Relaxed structures from a DFT study of Ti at the coincidence interface of Ru(0001) with Ti-terminated TiN(111)

They can include metastable forms and reference structures, such as a clean host or a free molecule. Learned potentials proposed many of the starting structures, and made any amorphous part.

A periodic cell (N39Ru95Ti53), relaxed in r2SCAN with the first 42 atoms held:
187
Lattice="10.8172 0 0 -5.4086 9.368 0 5.4086 -3.1227 22.3658" pbc="T T T"
N 11.245 -1.65 18.346
N 12.058 1.209 18.323
N 4.123 1.935 18.346
N 9.988 3.342 18.346
N 8.332 -2.351 18.398
N 14.12 -0.964 18.357
N 6.186 -0.238 18.398
N 9.146 0.509 18.357
N 7.038 2.648 18.37
N 2.091 4.081 18.357
N 4.997 4.837 18.37
N 7.913 5.509 18.37
N 0.021 6.216 18.398
Ti 4.906 -1.505 19.528
Ti 7.875 -0.608 19.528
Ti 10.822 0.037 19.503
Ti 2.873 0.724 19.503
Ti 5.772 1.468 19.542
Ti 11.661 2.865 19.503
Ti 6.649 4.332 19.535
Ti 9.567 5.004 19.542
Ti 1.758 5.74 19.528
Ti 4.608 6.523 19.542
Ti 12.869 -2.195 19.551
Ti 8.705 2.208 19.551
Ti 3.782 3.613 19.551
Ru 5.323 3.512 21.736
Ru 8.022 3.593 21.736
Ru 6.603 5.89 21.736
Ru 10.685 -1.152 21.754
Ru 13.416 -1.059 21.762
Ru 3.972 1.2 21.754
Ru 6.758 1.179 21.762
Ru 9.415 1.167 21.762
Ru 12.058 1.209 21.77
Ru 2.526 3.518 21.762
Ru 10.7 3.578 21.754
Ru 3.865 5.813 21.762
Ru 9.325 6.002 21.762
Ru 8.022 -1.197 21.864
Ru 5.342 -1.083 21.864
Ru 1.175 5.907 21.864
Ru 5.277 0.413 1.538
Ru 7.974 0.444 1.527
Ru 6.636 2.772 1.522
Ru 9.355 2.787 1.548
Ru -0.084 5.116 1.535
Ru 2.609 5.137 1.537
Ru 5.296 5.13 1.522
Ru 8.007 5.11 1.526
Ru -1.456 7.431 1.534
Ru 1.234 7.46 1.507
Ru 3.934 7.488 1.529
Ru 6.633 7.459 1.548
Ru 2.586 0.407 1.582
Ru 10.682 0.451 1.584
Ru 1.265 2.786 1.582
Ru 3.95 2.768 1.551
Ru 3.949 -0.358 3.645
Ru 6.638 -0.343 3.636
Ru 5.299 1.989 3.648
Ru 7.991 2.004 3.643
Ru 3.946 4.346 3.646
Ru 6.645 4.342 3.645
Ru -1.468 4.353 3.638
Ru 1.254 4.359 3.646
Ru -2.825 6.671 3.636
Ru 2.589 6.687 3.637
Ru 5.281 6.685 3.646
Ru 1.225 -0.35 3.672
Ru 9.33 -0.338 3.651
Ru -0.119 2.01 3.671
Ru 2.601 1.996 3.672
Ru -0.109 6.683 3.67
Ru 2.587 0.434 5.794
Ru 5.295 0.433 5.824
Ru 10.684 0.449 5.795
Ru 7.984 0.456 5.819
Ru 1.241 2.799 5.79
Ru 3.959 2.784 5.81
Ru 6.648 2.794 5.819
Ru 9.337 2.807 5.81
Ru -0.118 5.133 5.798
Ru 2.591 5.132 5.82
Ru 5.293 5.123 5.818
Ru 7.992 5.133 5.824
Ru -1.48 7.465 5.798
Ru 1.239 7.473 5.793
Ru 3.931 7.467 5.82
Ru 6.629 7.452 5.812
Ru 3.924 -0.328 7.917
Ru 6.647 -0.314 7.95
Ru 9.336 -0.323 7.914
Ru 12.021 -0.342 7.88
Ru 2.599 2.002 7.875
Ru 5.311 2 7.931
Ru 8.013 2.033 7.933
Ru 10.697 2.041 7.88
Ru 3.945 4.327 7.928
Ru 1.249 4.356 7.918
Ru 9.332 4.378 7.933
Ru 2.593 6.675 7.943
Ru 5.267 6.677 7.933
Ru 7.954 6.695 7.941
Ru 6.641 4.352 7.96
Ti -0.135 6.72 8.008
Ru 2.514 0.426 9.961
Ru 10.669 0.524 9.974
Ru 1.291 2.794 9.961
Ru 5.268 0.368 10.068
Ru 8.01 0.477 10.073
Ru 3.96 2.684 10.066
Ru 6.679 2.793 10.094
Ru 9.425 2.882 10.072
Ru 2.589 5.121 10.081
Ru 5.265 5.087 10.097
Ru -0.054 5.184 10.127
Ru 7.969 5.173 10.091
Ru -1.57 7.506 10.146
Ru 1.263 7.501 10.109
Ru 3.876 7.526 10.062
Ru 6.526 7.512 10.071
Ti 5.032 -1.463 12.318
Ti 7.891 -0.758 12.326
Ti 10.84 -0.107 12.304
Ti 2.998 0.777 12.301
Ti 5.845 1.477 12.281
Ti 8.697 2.131 12.288
Ti 0.729 2.905 12.303
Ti 3.736 3.652 12.293
Ti 6.652 4.321 12.297
Ti 9.515 5.042 12.295
Ti 4.598 6.449 12.279
Ti 7.526 7.183 12.3
Ti 1.64 5.777 12.351
N 12.527 -0.478 13.436
N 10.38 1.635 13.436
N 2.467 2.431 13.43
N 9.565 -1.222 13.477
N 4.596 0.242 13.475
N 7.469 0.934 13.485
N 5.39 3.144 13.463
N 8.301 3.814 13.468
N 0.39 4.566 13.48
N 3.316 5.312 13.493
N 6.26 6.005 13.465
N -1.642 6.715 13.497
N 1.248 7.443 13.518
Ti 12.064 1.199 14.632
Ti 11.24 -1.681 14.672
Ti 3.334 -0.962 14.666
Ti 6.228 -0.243 14.681
Ti 9.147 0.476 14.664
Ti 4.151 1.935 14.671
Ti 7.051 2.63 14.676
Ti 9.974 3.352 14.672
Ti 2.073 4.083 14.668
Ti 4.985 4.825 14.675
Ti 7.909 5.512 14.683
Ti 0.003 6.234 14.691
Ti 2.914 6.976 14.686
N 12.904 -2.163 15.912
N 4.989 -1.443 15.937
N 7.896 -0.716 15.936
N 10.816 0.001 15.898
N 2.907 0.727 15.897
N 5.808 1.446 15.922
N 8.721 2.155 15.911
N 11.641 2.881 15.899
N 3.737 3.615 15.911
N 6.65 4.324 15.919
N 9.565 5.034 15.925
N 1.663 5.768 15.938
N 4.582 6.496 15.925
Ti 6.65 -1.916 17.2
Ti 9.564 -1.191 17.168
Ti 12.486 -0.472 17.151
Ti 4.565 0.245 17.167
Ti 7.471 0.967 17.163
Ti 10.392 1.675 17.151
Ti 2.482 2.416 17.153
Ti 5.387 3.137 17.156
Ti 8.316 3.829 17.157
Ti 0.413 4.565 17.17
Ti 3.329 5.298 17.162
Ti 6.25 6.021 17.158
Ti 9.151 6.72 17.164

A periodic cell (N39Ru95Ti53), relaxed in r2SCAN with the first 42 atoms held:
187
Lattice="10.8172 0 0 -5.4086 9.368 0 5.4086 -3.1227 22.3658" pbc="T T T"
N 11.245 -1.65 18.346
N 12.058 1.209 18.323
N 4.123 1.935 18.346
N 9.988 3.342 18.346
N 8.332 -2.351 18.398
N 14.12 -0.964 18.357
N 6.186 -0.238 18.398
N 9.146 0.509 18.357
N 7.038 2.648 18.37
N 2.091 4.081 18.357
N 4.997 4.837 18.37
N 7.913 5.509 18.37
N 0.021 6.216 18.398
Ti 4.906 -1.505 19.528
Ti 7.875 -0.608 19.528
Ti 10.822 0.037 19.503
Ti 2.873 0.724 19.503
Ti 5.772 1.468 19.542
Ti 11.661 2.865 19.503
Ti 6.649 4.332 19.535
Ti 9.567 5.004 19.542
Ti 1.758 5.74 19.528
Ti 4.608 6.523 19.542
Ti 12.869 -2.195 19.551
Ti 8.705 2.208 19.551
Ti 3.782 3.613 19.551
Ru 5.323 3.512 21.736
Ru 8.022 3.593 21.736
Ru 6.603 5.89 21.736
Ru 10.685 -1.152 21.754
Ru 13.416 -1.059 21.762
Ru 3.972 1.2 21.754
Ru 6.758 1.179 21.762
Ru 9.415 1.167 21.762
Ru 12.058 1.209 21.77
Ru 2.526 3.518 21.762
Ru 10.7 3.578 21.754
Ru 3.865 5.813 21.762
Ru 9.325 6.002 21.762
Ru 8.022 -1.197 21.864
Ru 5.342 -1.083 21.864
Ru 1.175 5.907 21.864
Ru 5.274 0.405 1.529
Ru 7.975 0.435 1.535
Ru 3.95 2.761 1.549
Ru 6.635 2.765 1.518
Ru -0.086 5.107 1.533
Ru 2.609 5.129 1.527
Ru 5.296 5.122 1.519
Ru 8.008 5.105 1.523
Ru -1.461 7.426 1.533
Ru 1.239 7.454 1.51
Ru 3.932 7.484 1.534
Ru 2.588 0.399 1.582
Ru 10.677 0.444 1.589
Ru 1.264 2.782 1.581
Ru 9.355 2.78 1.553
Ru 6.636 7.452 1.554
Ru 6.635 -0.366 3.639
Ru 5.296 1.978 3.646
Ru 7.992 1.997 3.637
Ru -1.464 4.339 3.647
Ru 3.946 4.329 3.642
Ru 6.644 4.328 3.643
Ru -2.822 6.664 3.647
Ru -0.108 6.671 3.649
Ru 2.578 6.676 3.634
Ru 5.287 6.67 3.637
Ru 1.229 -0.369 3.662
Ru 3.948 -0.376 3.653
Ru 9.328 -0.353 3.676
Ru -0.123 2.006 3.664
Ru 2.601 1.984 3.669
Ru 1.249 4.346 3.653
Ru 2.588 0.413 5.792
Ru 5.295 0.419 5.822
Ru 7.982 0.441 5.794
Ru 10.691 0.435 5.781
Ru 1.241 2.775 5.789
Ru 3.957 2.763 5.812
Ru 6.646 2.772 5.817
Ru 9.336 2.783 5.815
Ru -0.118 5.116 5.821
Ru 2.595 5.109 5.819
Ru 5.292 5.102 5.818
Ru 7.985 5.109 5.818
Ru -1.478 7.442 5.821
Ru 3.929 7.438 5.794
Ru 6.621 7.44 5.817
Ru 1.24 7.457 5.828
Ru 3.928 -0.365 7.913
Ti 9.334 -0.379 7.94
Ru 12.031 -0.375 7.887
Ru 2.599 1.966 7.882
Ru 5.312 1.976 7.933
Ru 8.009 2.018 7.937
Ru 10.702 2.027 7.889
Ru 1.242 4.324 7.912
Ru 3.943 4.298 7.931
Ru 9.339 4.355 7.933
Ru 2.568 6.642 7.95
Ru 5.278 6.642 7.936
Ru -0.128 6.678 7.944
Ru 7.96 6.675 7.934
Ru 6.642 -0.359 7.955
Ru 6.64 4.322 7.959
Ru 2.531 0.372 9.976
Ru 10.622 0.474 9.969
Ru 1.293 2.75 9.97
Ru 5.263 0.35 10.066
Ru 7.99 0.462 10.134
Ru 3.959 2.655 10.072
Ru 6.676 2.774 10.089
Ru 9.421 2.845 10.075
Ru -0.055 5.142 10.073
Ru 2.582 5.059 10.075
Ru 5.264 5.058 10.091
Ru 7.963 5.148 10.096
Ru -1.499 7.457 10.077
Ru 1.232 7.455 10.074
Ru 3.885 7.489 10.101
Ru 6.524 7.48 10.072
Ti 5.018 -1.431 12.332
Ti 7.892 -0.744 12.342
Ti 10.837 -0.094 12.302
Ti 2.991 0.8 12.305
Ti 5.845 1.488 12.279
Ti 8.702 2.147 12.306
Ti 0.732 2.936 12.309
Ti 3.738 3.66 12.294
Ti 6.652 4.338 12.296
Ti 9.518 5.054 12.283
Ti 1.642 5.798 12.333
Ti 4.588 6.459 12.273
Ti 7.529 7.203 12.29
N 12.525 -0.464 13.436
N 10.384 1.65 13.435
N 2.465 2.447 13.437
N 9.571 -1.211 13.483
N 4.593 0.26 13.477
N 7.467 0.948 13.493
N 5.39 3.153 13.463
N 8.301 3.831 13.468
N 0.392 4.587 13.481
N 3.312 5.322 13.489
N 6.261 6.017 13.462
N -1.642 6.73 13.489
N 1.242 7.455 13.515
Ti 12.061 1.211 14.634
Ti 11.238 -1.674 14.668
Ti 3.329 -0.95 14.666
Ti 6.225 -0.233 14.685
Ti 9.149 0.488 14.67
Ti 4.152 1.941 14.672
Ti 7.05 2.643 14.679
Ti 9.974 3.365 14.673
Ti 2.073 4.097 14.669
Ti 4.987 4.833 14.675
Ti 7.916 5.525 14.676
Ti 0.002 6.247 14.684
Ti 2.912 6.987 14.685
N 12.903 -2.157 15.911
N 4.987 -1.436 15.937
N 7.896 -0.71 15.938
N 10.817 0.007 15.898
N 2.906 0.733 15.898
N 5.808 1.454 15.924
N 8.722 2.164 15.911
N 11.641 2.889 15.898
N 3.737 3.623 15.911
N 6.65 4.333 15.917
N 9.564 5.042 15.925
N 1.661 5.776 15.937
N 4.581 6.501 15.924
Ti 6.65 -1.914 17.2
Ti 9.565 -1.188 17.168
Ti 12.485 -0.47 17.152
Ti 4.564 0.248 17.168
Ti 7.471 0.97 17.163
Ti 10.392 1.68 17.152
Ti 2.482 2.419 17.152
Ti 5.385 3.139 17.158
Ti 8.315 3.832 17.157
Ti 0.412 4.569 17.169
Ti 3.33 5.302 17.162
Ti 6.25 6.024 17.157
Ti 9.151 6.723 17.164

A periodic cell (N39Ru95Ti53), relaxed in r2SCAN with the first 42 atoms held:
187
Lattice="10.8172 0 0 -5.4086 9.368 0 5.4086 -3.1227 22.3658" pbc="T T T"
N 11.245 -1.65 18.346
N 12.058 1.209 18.323
N 4.123 1.935 18.346
N 9.988 3.342 18.346
N 8.332 -2.351 18.398
N 14.12 -0.964 18.357
N 6.186 -0.238 18.398
N 9.146 0.509 18.357
N 7.038 2.648 18.37
N 2.091 4.081 18.357
N 4.997 4.837 18.37
N 7.913 5.509 18.37
N 0.021 6.216 18.398
Ti 4.906 -1.505 19.528
Ti 7.875 -0.608 19.528
Ti 10.822 0.037 19.503
Ti 2.873 0.724 19.503
Ti 5.772 1.468 19.542
Ti 11.661 2.865 19.503
Ti 6.649 4.332 19.535
Ti 9.567 5.004 19.542
Ti 1.758 5.74 19.528
Ti 4.608 6.523 19.542
Ti 12.869 -2.195 19.551
Ti 8.705 2.208 19.551
Ti 3.782 3.613 19.551
Ru 5.323 3.512 21.736
Ru 8.022 3.593 21.736
Ru 6.603 5.89 21.736
Ru 10.685 -1.152 21.754
Ru 13.416 -1.059 21.762
Ru 3.972 1.2 21.754
Ru 6.758 1.179 21.762
Ru 9.415 1.167 21.762
Ru 12.058 1.209 21.77
Ru 2.526 3.518 21.762
Ru 10.7 3.578 21.754
Ru 3.865 5.813 21.762
Ru 9.325 6.002 21.762
Ru 8.022 -1.197 21.864
Ru 5.342 -1.083 21.864
Ru 1.175 5.907 21.864
Ru 5.277 0.406 1.532
Ru 7.976 0.437 1.539
Ru 3.952 2.762 1.548
Ru 6.638 2.765 1.52
Ru 9.358 2.78 1.547
Ru -0.083 5.106 1.531
Ru 2.613 5.131 1.53
Ru 5.298 5.124 1.52
Ru 8.01 5.105 1.52
Ru -1.459 7.426 1.528
Ru 1.241 7.453 1.501
Ru 3.935 7.481 1.53
Ru 6.638 7.452 1.547
Ru 2.589 0.4 1.583
Ru 10.684 0.445 1.585
Ru 1.267 2.781 1.584
Ru 3.951 -0.374 3.649
Ru 6.644 -0.361 3.642
Ru 9.333 -0.352 3.648
Ru 5.304 1.976 3.643
Ru 7.995 1.994 3.646
Ru -1.458 4.342 3.64
Ru 3.95 4.333 3.644
Ru 6.647 4.332 3.637
Ru -2.817 6.665 3.641
Ru -0.105 6.668 3.64
Ru 2.591 6.678 3.647
Ru 5.288 6.67 3.642
Ru 1.233 -0.363 3.668
Ru -0.115 2.002 3.67
Ru 2.606 1.985 3.671
Ru 1.256 4.347 3.654
Ru 2.596 0.416 5.79
Ru 5.299 0.433 5.806
Ru 7.996 0.434 5.823
Ru 10.697 0.442 5.784
Ru 1.249 2.774 5.798
Ru 3.969 2.764 5.817
Ru 6.645 2.774 5.803
Ru 9.358 2.789 5.792
Ru -0.113 5.117 5.816
Ru 2.606 5.114 5.823
Ru 5.299 5.102 5.818
Ru 7.993 5.113 5.812
Ru -1.471 7.44 5.811
Ru 1.246 7.444 5.798
Ru 3.935 7.44 5.803
Ru 6.637 7.436 5.807
Ru 3.943 -0.368 7.901
Ru 6.651 -0.367 7.913
Ru 9.362 -0.356 7.893
Ru 12.035 -0.363 7.871
Ru 2.62 1.968 7.881
Ru 5.334 1.97 7.945
Ru 8.026 2.016 7.922
Ru 10.702 2.012 7.898
Ru 1.254 4.33 7.911
Ru 3.958 4.301 7.933
Ru 6.649 4.327 7.949
Ru 9.347 4.354 7.925
Ru -0.119 6.677 7.929
Ru 5.277 6.656 7.926
Ru 7.971 6.675 7.931
Ru 2.591 6.67 7.956
Ru 2.562 0.371 9.959
Ti 8.013 0.523 9.954
Ru 10.714 0.503 9.995
Ru 1.31 2.756 9.966
Ru 5.276 0.343 10.087
Ru 3.984 2.652 10.073
Ru 6.677 2.786 10.11
Ru 9.471 2.89 10.083
Ru 2.6 5.093 10.074
Ru 5.279 5.082 10.099
Ru 7.977 5.142 10.09
Ru -0.037 5.151 10.064
Ru 1.228 7.421 10.063
Ru -1.477 7.453 10.065
Ru 3.884 7.463 10.084
Ru 6.526 7.496 10.065
Ti 5.016 -1.427 12.332
Ti 10.814 -0.098 12.316
Ti 2.978 0.798 12.303
Ti 5.835 1.5 12.288
Ti 8.696 2.16 12.313
Ti 0.723 2.918 12.308
Ti 3.731 3.658 12.294
Ti 6.651 4.34 12.31
Ti 9.521 5.061 12.285
Ti 1.635 5.791 12.333
Ti 4.595 6.448 12.296
Ti 7.525 7.199 12.287
Ti 7.887 -0.77 12.368
N 12.515 -0.468 13.436
N 10.375 1.646 13.447
N 2.459 2.444 13.438
N 9.557 -1.221 13.49
N 4.584 0.261 13.481
N 7.46 0.943 13.49
N 5.384 3.157 13.471
N 8.304 3.833 13.472
N 0.389 4.581 13.479
N 3.309 5.317 13.494
N 6.263 6.017 13.47
N -1.644 6.732 13.49
N 1.242 7.455 13.515
Ti 12.056 1.208 14.638
Ti 11.234 -1.676 14.674
Ti 3.324 -0.954 14.666
Ti 6.222 -0.23 14.686
Ti 9.138 0.486 14.675
Ti 4.145 1.94 14.672
Ti 7.05 2.635 14.675
Ti 9.972 3.366 14.676
Ti 2.069 4.093 14.668
Ti 4.984 4.829 14.684
Ti 7.915 5.529 14.679
Ti 0.001 6.246 14.684
Ti 2.904 6.978 14.695
N 12.901 -2.157 15.914
N 4.985 -1.436 15.937
N 7.891 -0.711 15.94
N 10.813 0.006 15.902
N 2.903 0.732 15.9
N 5.805 1.454 15.925
N 8.719 2.163 15.915
N 11.639 2.887 15.9
N 3.734 3.622 15.913
N 6.65 4.331 15.919
N 9.564 5.043 15.926
N 1.658 5.773 15.94
N 4.578 6.5 15.928
Ti 6.648 -1.913 17.201
Ti 9.564 -1.188 17.17
Ti 12.485 -0.47 17.152
Ti 4.561 0.247 17.169
Ti 7.469 0.971 17.166
Ti 10.391 1.678 17.153
Ti 2.481 2.419 17.154
Ti 5.384 3.14 17.16
Ti 8.312 3.832 17.157
Ti 0.412 4.568 17.169
Ti 3.328 5.301 17.164
Ti 6.249 6.023 17.16
Ti 9.151 6.722 17.164

A slab (N39Ru95Ti53, net moment 8.2 μB), relaxed in r2SCAN with the first 42 atoms held:
187
Lattice="10.8172 0 0 -5.4086 9.368 0 0 0 33.02" pbc="T T F"
N 9.146 0.509 12.517
N 1.241 1.209 12.483
N 4.123 1.935 12.506
N 7.038 2.648 12.53
N -0.829 3.342 12.506
N 2.091 4.081 12.517
N 4.997 4.837 12.53
N -2.904 5.509 12.53
N 5.836 7.718 12.506
N -2.106 8.404 12.517
N 0.021 6.216 12.559
N 2.923 7.017 12.559
N 0.777 9.129 12.559
Ti 0.005 0.037 13.664
Ti 2.873 0.724 13.664
Ti 5.772 1.468 13.702
Ti 8.705 2.208 13.712
Ti 0.844 2.865 13.664
Ti 3.782 3.613 13.712
Ti 6.649 4.331 13.696
Ti -1.25 5.003 13.702
Ti 1.758 5.74 13.688
Ti 4.608 6.523 13.702
Ti -3.357 7.173 13.712
Ti -0.503 7.863 13.688
Ti 2.466 8.76 13.688
Ru 1.241 1.209 15.93
Ru 3.972 1.2 15.915
Ru 6.758 1.179 15.923
Ru 9.415 1.167 15.922
Ru 2.525 3.518 15.922
Ru 5.323 3.512 15.897
Ru -0.117 3.578 15.915
Ru 8.022 3.593 15.897
Ru 3.865 5.813 15.923
Ru 6.602 5.89 15.897
Ru -1.492 6.002 15.923
Ru 5.276 8.216 15.915
Ru -2.811 8.309 15.922
Ru 1.175 5.907 16.024
Ru 2.613 8.171 16.024
Ru -0.067 8.285 16.024
Ti 10.809 0.005 6.503
Ti 2.908 0.729 6.503
Ti 5.818 1.448 6.503
Ti 8.728 2.169 6.502
Ti 0.822 2.892 6.503
Ti 3.737 3.613 6.502
Ti 6.649 4.332 6.5
Ti -1.256 5.053 6.503
Ti 1.656 5.774 6.507
Ti 4.568 6.492 6.503
Ti -3.335 7.213 6.502
Ti -0.422 7.935 6.507
Ti 2.487 8.654 6.507
N 4.569 0.247 7.622
N 7.478 0.968 7.622
N -0.425 1.689 7.617
N 2.49 2.412 7.617
N 5.4 3.132 7.618
N 8.313 3.849 7.618
N 0.41 4.572 7.622
N 3.322 5.296 7.622
N 6.236 6.013 7.618
N -1.669 6.731 7.622
N 1.241 7.454 7.625
N 4.152 8.175 7.622
N -3.75 8.894 7.617
Ti 9.142 0.491 8.828
Ti 1.241 1.209 8.821
Ti 4.154 1.928 8.83
Ti 7.062 2.649 8.828
Ti -0.838 3.372 8.829
Ti 2.078 4.093 8.828
Ti 4.987 4.816 8.828
Ti -2.917 5.53 8.828
Ti -0.003 6.252 8.837
Ti 2.905 6.977 8.837
Ti 5.816 7.695 8.829
Ti -2.088 8.41 8.828
Ti 0.822 9.133 8.837
N 10.809 0.006 10.068
N 2.907 0.728 10.069
N 5.812 1.45 10.081
N 8.722 2.166 10.074
N 0.824 2.892 10.069
N 3.738 3.619 10.074
N 6.649 4.331 10.078
N -1.254 5.047 10.081
N 1.66 5.777 10.089
N 4.573 6.498 10.081
N -3.329 7.209 10.074
N -0.421 7.93 10.089
N 2.484 8.656 10.089
Ti 4.563 0.242 11.334
Ti 7.467 0.97 11.333
Ti -0.428 1.68 11.322
Ti 2.483 2.419 11.323
Ti 5.387 3.138 11.325
Ti 8.314 3.834 11.324
Ti 0.416 4.57 11.335
Ti 3.329 5.304 11.333
Ti 6.246 6.021 11.324
Ti -1.666 6.72 11.333
Ti 4.151 8.183 11.334
Ti -3.742 8.895 11.323
Ti 1.241 7.454 11.361
Ru -0.113 2.002 18.044
Ru 2.601 1.982 18.043
Ru 6.648 4.332 18.031
Ru -4.182 9.009 18.044
Ru 5.324 1.983 18.056
Ru 8.02 2.009 18.056
Ru 1.228 4.331 18.072
Ru 3.948 4.305 18.054
Ru -1.476 4.359 18.056
Ru 2.587 6.648 18.111
Ru -2.843 6.682 18.069
Ru -0.135 6.691 18.112
Ru 5.274 6.653 18.057
Ru -1.46 9.024 18.073
Ru 1.263 9.025 18.111
Ru 3.95 9.007 18.073
Ru 1.236 1.209 20.154
Ru 3.949 1.216 20.166
Ru 6.659 1.222 20.178
Ru 9.357 1.212 20.17
Ru -0.122 3.549 20.166
Ru 2.592 3.542 20.167
Ru 5.301 3.545 20.163
Ru 7.999 3.557 20.173
Ru -1.483 5.896 20.175
Ru 1.232 5.888 20.193
Ru 3.947 5.876 20.172
Ru 6.641 5.889 20.166
Ru -2.825 8.239 20.167
Ru -0.114 8.245 20.202
Ru 2.6 8.232 20.198
Ru 5.3 8.227 20.175
Ru -0.116 1.99 22.326
Ru 2.587 1.988 22.325
Ru 5.295 1.989 22.331
Ru 8.002 1.994 22.339
Ru -1.473 4.332 22.322
Ru 1.236 4.329 22.326
Ru 3.941 4.328 22.328
Ru 6.65 4.331 22.311
Ru -2.823 6.677 22.347
Ru -0.119 6.68 22.323
Ru 2.59 6.675 22.331
Ru 5.293 6.679 22.323
Ru -4.177 9.014 22.32
Ru -1.467 9.015 22.32
Ru 1.237 9.018 22.34
Ru 3.947 9.017 22.337
Ru 1.235 1.211 24.46
Ru 3.942 1.211 24.459
Ru 6.646 1.21 24.472
Ru 9.35 1.208 24.474
Ru -0.116 3.549 24.459
Ru 2.588 3.551 24.46
Ru 5.294 3.55 24.458
Ru 7.996 3.56 24.483
Ru -1.478 5.898 24.47
Ru 1.238 5.893 24.461
Ru 3.941 5.892 24.457
Ru 6.655 5.896 24.47
Ru -2.818 8.225 24.473
Ru -0.122 8.232 24.487
Ru 2.591 8.236 24.477
Ru 5.301 8.231 24.486
Ru -0.117 1.989 26.517
Ru 2.591 1.974 26.501
Ru 5.298 1.991 26.518
Ru 7.998 2.014 26.527
Ru -1.44 4.282 26.519
Ru 1.22 4.342 26.5
Ru 3.959 4.341 26.502
Ru 6.617 4.285 26.518
Ru -0.058 6.676 26.518
Ru 2.59 6.674 26.516
Ru 5.239 6.672 26.519
Ru 1.22 9.005 26.526
Ru 3.962 9.004 26.526
Ru -4.196 9.066 26.519
Ru -1.437 9.067 26.518
Ti -2.819 6.674 26.605
